Relaxed structures: F-43m ZnSe(110) on Pnma LaGaO3(100)

2 cells of ZnSe(110) on 1 of LaGaO3(100), with [001] along [001]; the film is strained by −2.4% and −2.6% in the plane and +1.9% along its normal. The learned potential PET-MAD placed the film on the substrate, for up to three pairs of terminations. DFT then relaxed up to 6 Å on each side of the interface, with the rest of the substrate held and the rest of the film rigid, and the same atoms of each slab alone.

The interface (14 Ga, 14 La, 42 O, 20 Se and 20 Zn atoms), relaxed in r2SCAN+rVV10:
110
Lattice="5.5103 0 0 0 7.7711 0 0 0 51.84" pbc="T T F"
O 1.032 3.967 6.56
O 1.028 7.688 6.56
La 0.16 1.944 7.407
O 3.164 5.83 7.412
O 2.596 1.939 7.588
Ga 2.615 3.963 7.602
La 0.061 5.83 7.623
Ga 2.613 7.696 7.601
O 4.293 0.219 8.662
O 4.291 3.667 8.658
O 1.589 4.148 9.195
O 1.587 7.505 9.194
La 2.841 1.942 10.116
O 0.347 1.943 10.258
Ga 5.508 3.898 10.276
O 5.153 5.828 10.266
Ga 5.508 7.759 10.276
La 2.749 5.828 10.47
O 4.005 0.286 11.521
O 4.006 3.598 11.52
O 1.233 4.173 11.822
O 1.233 7.484 11.822
La 5.482 1.943 12.926
Ga 2.755 0 13.048
Ga 2.755 3.886 13.048
O 3.137 5.828 12.998
O 2.374 1.943 13.098
La 0.028 5.828 13.17
O 4.277 0.287 14.274
O 4.277 3.599 14.274
O 1.522 4.173 14.567
O 1.522 7.484 14.567
La 2.784 1.943 15.671
O 5.129 5.828 15.744
Ga 0 0 15.793
O 0.382 1.943 15.843
Ga 0 3.886 15.793
La 2.727 5.828 15.915
O 3.988 0.287 17.019
O 3.988 3.599 17.019
O 1.233 4.173 17.313
O 1.233 7.484 17.313
La 5.482 1.943 18.417
Ga 2.755 0 18.539
Ga 2.755 3.886 18.539
O 3.137 5.828 18.489
O 2.374 1.943 18.588
La 0.028 5.828 18.66
O 4.305 0.252 19.723
O 4.305 3.634 19.723
O 1.541 4.133 20.108
O 1.541 7.524 20.108
La 2.765 1.943 21.118
O 5.199 5.828 21.218
Ga 5.509 0.001 21.307
O 0.337 1.943 21.349
Ga 5.508 3.884 21.307
La 2.758 5.828 21.366
O 3.917 0.225 22.375
O 3.917 3.661 22.375
O 1.053 4.134 23.044
O 1.053 7.522 23.044
O 2.351 1.943 23.746
O 2.997 5.828 23.776
Ga 2.767 0.048 23.877
Ga 2.767 3.838 23.877
La 5.415 1.942 23.987
La 5.314 5.828 24.303
O 4.162 0.134 25.154
O 4.162 3.751 25.153
Se 1.565 1.942 26.749
Se 1.712 5.827 26.746
Zn 3.14 0.087 26.864
Zn 3.14 3.796 26.864
Zn 0.42 5.827 28.802
Zn 0.401 1.941 28.855
Se 4.477 3.888 28.86
Se 4.477 7.766 28.86
Se 1.718 1.941 30.891
Zn 3.133 3.892 30.885
Se 1.699 5.827 30.876
Zn 3.133 7.761 30.885
Zn 0.376 1.941 32.917
Se 4.464 3.884 32.917
Zn 0.376 5.827 32.917
Se 4.464 7.769 32.917
Se 1.709 1.941 34.951
Zn 3.131 3.884 34.951
Se 1.709 5.827 34.951
Zn 3.131 7.769 34.951
Zn 0.376 1.941 36.985
Se 4.464 3.884 36.985
Zn 0.376 5.827 36.985
Se 4.464 7.769 36.985
Se 1.709 1.941 39.019
Zn 3.131 3.884 39.019
Se 1.709 5.827 39.019
Zn 3.131 7.769 39.019
Zn 0.361 1.946 41.02
Zn 0.361 5.832 41.02
Se 4.442 0.003 41.074
Se 4.442 3.889 41.074
Se 1.716 1.949 43.043
Se 1.716 5.835 43.043
Zn 3.155 0.007 43.179
Zn 3.155 3.893 43.179
Zn 5.474 1.949 44.641
Zn 5.474 5.835 44.641
Se 4.324 0.006 45.303
Se 4.324 3.892 45.303

The strained slab of F-43m ZnSe(110) alone (20 Se and 20 Zn atoms), relaxed in r2SCAN+rVV10:
40
Lattice="5.5103 0 0 0 7.7711 0 0 0 32" pbc="T T F"
Se 1.551 1.941 6.662
Se 1.55 5.827 6.663
Zn 2.702 3.884 7.324
Zn 2.702 7.769 7.323
Zn 0.386 1.941 8.79
Zn 0.386 5.827 8.79
Se 4.457 3.883 8.923
Se 4.456 7.769 8.923
Se 1.676 1.94 10.894
Zn 3.107 3.882 10.95
Se 1.675 5.824 10.894
Zn 3.106 7.767 10.95
Zn 0.368 1.936 12.951
Se 4.456 3.879 12.951
Zn 0.368 5.822 12.951
Se 4.456 7.765 12.951
Se 1.701 1.936 14.986
Zn 3.123 3.879 14.986
Se 1.701 5.822 14.986
Zn 3.123 7.765 14.986
Zn 0.368 1.936 17.02
Se 4.456 3.879 17.02
Zn 0.368 5.822 17.02
Se 4.456 7.765 17.02
Se 1.701 1.936 19.054
Zn 3.123 3.879 19.054
Se 1.701 5.822 19.054
Zn 3.123 7.765 19.054
Zn 0.353 1.942 21.055
Se 4.434 3.884 21.109
Zn 0.353 5.827 21.055
Se 4.434 7.77 21.109
Se 1.708 1.945 23.078
Se 1.708 5.83 23.078
Zn 3.147 0.002 23.213
Zn 3.147 3.888 23.213
Zn 5.466 1.945 24.676
Zn 5.466 5.83 24.676
Se 4.316 0.002 25.338
Se 4.316 3.887 25.338

The interface (14 Ga, 14 La, 42 O, 20 Se and 20 Zn atoms), relaxed in r2SCAN+rVV10:
110
Lattice="5.5103 0 0 0 7.7711 0 0 0 53.76" pbc="T T F"
O 1.026 3.901 7.406
O 4.745 7.749 7.36
O 2.537 1.768 8.314
Ga 3.117 7.728 8.342
La 0.128 1.846 8.389
Ga 2.582 3.889 8.426
La 0.034 5.755 8.443
O 2.949 5.832 8.353
O 4.255 3.638 9.371
O 1.3 7.517 9.742
O 4.018 0.18 9.964
O 1.591 4.049 10.055
La 2.779 1.924 11.048
O 0.307 1.94 11.139
O 5.134 5.769 11.086
Ga 0.008 3.883 11.168
La 2.716 5.895 11.201
Ga 5.49 7.729 11.158
O 3.98 3.593 12.34
O 4.046 0.281 12.489
O 1.233 4.173 12.668
O 1.233 7.484 12.668
La 5.482 1.943 13.773
O 3.137 5.828 13.845
Ga 2.755 0 13.894
O 2.374 1.943 13.944
Ga 2.755 3.886 13.894
La 0.028 5.828 14.016
O 4.277 0.287 15.12
O 4.277 3.599 15.12
O 1.522 4.173 15.414
O 1.522 7.484 15.414
La 2.784 1.943 16.518
Ga 0 0 16.64
Ga 0 3.886 16.64
O 5.129 5.828 16.59
O 0.382 1.943 16.689
La 2.727 5.828 16.762
O 3.988 0.287 17.866
O 3.988 3.599 17.866
O 1.233 4.173 18.159
O 1.233 7.484 18.159
La 5.482 1.943 19.263
O 3.137 5.828 19.335
Ga 2.755 0 19.385
O 2.374 1.943 19.435
Ga 2.755 3.886 19.385
La 0.028 5.828 19.507
O 4.366 3.663 20.512
O 4.128 0.256 20.808
O 1.389 7.508 20.761
O 1.566 4.14 20.948
La 2.741 1.942 22.045
Ga 0.018 3.901 22.135
Ga 0.043 0.038 22.155
O 0.312 1.966 22.191
La 2.759 5.858 22.171
O 5.22 5.877 22.157
O 3.875 3.735 23.063
O 1.541 7.645 23.355
O 1.214 4.147 23.764
O 4.347 0.209 23.878
Ga 3.003 3.92 24.714
O 3.005 5.861 24.749
Ga 2.674 0.053 24.837
O 2.542 2.052 24.78
La 0.123 2.02 24.926
La 0.027 5.911 24.968
O 4.639 3.889 25.657
O 1.31 7.732 26.144
Se 3.861 1.756 27.823
Se 3.845 5.891 27.88
Zn 2.21 7.713 27.897
Zn 2.86 3.814 28.374
Zn 5.073 1.818 29.916
Se 1 3.814 29.915
Zn 5.077 5.813 29.947
Se 1.032 7.705 29.994
Se 3.781 1.895 31.986
Zn 2.309 3.813 31.979
Se 3.773 5.739 32
Zn 2.384 7.706 32.01
Zn 5.104 1.874 34.028
Se 1.017 3.817 34.028
Zn 5.104 5.759 34.028
Se 1.017 7.702 34.028
Se 3.772 1.874 36.062
Zn 2.349 3.817 36.062
Se 3.772 5.759 36.062
Zn 2.349 7.702 36.062
Zn 5.104 1.874 38.096
Se 1.017 3.817 38.096
Zn 5.104 5.759 38.096
Se 1.017 7.702 38.096
Se 3.772 1.874 40.13
Zn 2.349 3.817 40.13
Se 3.772 5.759 40.13
Zn 2.349 7.702 40.13
Zn 5.119 1.879 42.132
Zn 5.119 5.765 42.132
Se 1.038 3.821 42.185
Se 1.038 7.707 42.185
Se 3.764 1.882 44.154
Se 3.764 5.768 44.154
Zn 2.326 3.825 44.29
Zn 2.326 7.711 44.29
Zn 0.006 1.882 45.752
Zn 0.006 5.768 45.752
Se 1.157 3.825 46.414
Se 1.157 7.71 46.414
